Relaxed crystal structures

LiZn2InO4 (I4/mmm), relaxed in r2SCAN:
{"group": "I4/mmm", "cell": {"a": 4.309, "c": 8.723}, "sites": [["Li", "2a", 0, 0, 0], ["In", "2b", 0, 0, 0.5], ["Zn", "4d", 0, 0.5, 0.25], ["O", "4c", 0, 0.5, 0], ["O", "4e", 0, 0, 0.2529]]}

LiMgZnInO4 (I-4m2), relaxed in r2SCAN:
{"group": "I-4m2", "cell": {"a": 4.29, "c": 8.715}, "sites": [["Li", "2a", 0, 0, 0], ["In", "2b", 0, 0, 0.5], ["Zn", "2c", 0, 0.5, 0.25], ["Mg", "2d", 0, 0.5, 0.75], ["O", "4f", 0, 0.5, 0.9953], ["O", "4e", 0, 0, 0.2526]]}

NaMgZn2InS5 (P21/m), relaxed in r2SCAN:
{"group": "P2_1/m", "cell": {"a": 6.566, "b": 3.799, "c": 16.099, "beta": 97.88}, "sites": [["Na", "2e", 0.2506, 0.25, -0.0001], ["S", "2e", 0.622, 0.25, 0.1183], ["S", "2e", 0.8764, 0.25, 0.8816], ["Zn", "2e", 0.9731, 0.25, 0.1716], ["Zn", "2e", 0.5236, 0.25, 0.8252], ["S", "2e", 0.0321, 0.25, 0.3174], ["S", "2e", 0.4847, 0.25, 0.6806], ["Mg", "2e", 0.388, 0.25, 0.3976], ["In", "2e", 0.1228, 0.25, 0.6067], ["S", "2e", 0.7543, 0.25, 0.4995]]}

LiMg2ZnInO5 (Cm), relaxed in r2SCAN:
{"group": "Cm", "cell": {"a": 9.569, "b": 4.283, "c": 6.761, "beta": 134.34}, "sites": [["Zn", "2a", 0, 0, 0], ["Mg", "2a", 0.4165, 0, 0.2098], ["In", "2a", 0.8169, 0, 0.4221], ["Li", "2a", 0.2159, 0, 0.6218], ["Mg", "2a", 0.6188, 0, 0.8156], ["O", "2a", 0.5185, 0, 0.02], ["O", "2a", 0.9052, 0, 0.1973], ["O", "2a", 0.3302, 0, 0.4221], ["O", "2a", 0.7068, 0, 0.6092], ["O", "2a", 0.1169, 0, 0.8275]]}

LiMg2ZnInO5 (P1), relaxed in r2SCAN:
{"group": "P1", "cell": {"a": 5.184, "b": 5.696, "c": 8.751, "alpha": 109.02, "beta": 89.96, "gamma": 90.02}, "sites": [["Li", "1a", 0, 0, 0], ["Li", "1a", 0.4979, 0.8726, 0.398], ["Zn", "1a", 0.0051, 0.1996, 0.4013], ["Mg", "1a", 0.4992, 0.2538, 0.204], ["Mg", "1a", 0.5028, 0.4607, 0.5874], ["Zn", "1a", 0.5018, 0.6724, 0.0004], ["Mg", "1a", 1.0012, 0.4083, 0.7926], ["Mg", "1a", 1.0021, 0.7999, 0.5954], ["In", "1a", 0.5035, 0.0632, 0.7995], ["In", "1a", 0.9979, 0.6018, 0.1983], ["O", "1a", 0.3817, 0.9993, 0.005], ["O", "1a", 0.3852, 0.4107, 0.7934], ["O", "1a", 0.3813, 0.7903, 0.5958], ["O", "1a", 0.3814, 0.2005, 0.3996], ["O", "1a", 0.4007, 0.585, 0.1913], ["O", "1a", 0.8811, 0.8732, 0.4048], ["O", "1a", 0.8795, 0.2571, 0.2009], ["O", "1a", 0.883, 0.6629, 0.9888], ["O", "1a", 0.8826, 0.4734, 0.5984], ["O", "1a", 0.9043, 0.0736, 0.7927]]}
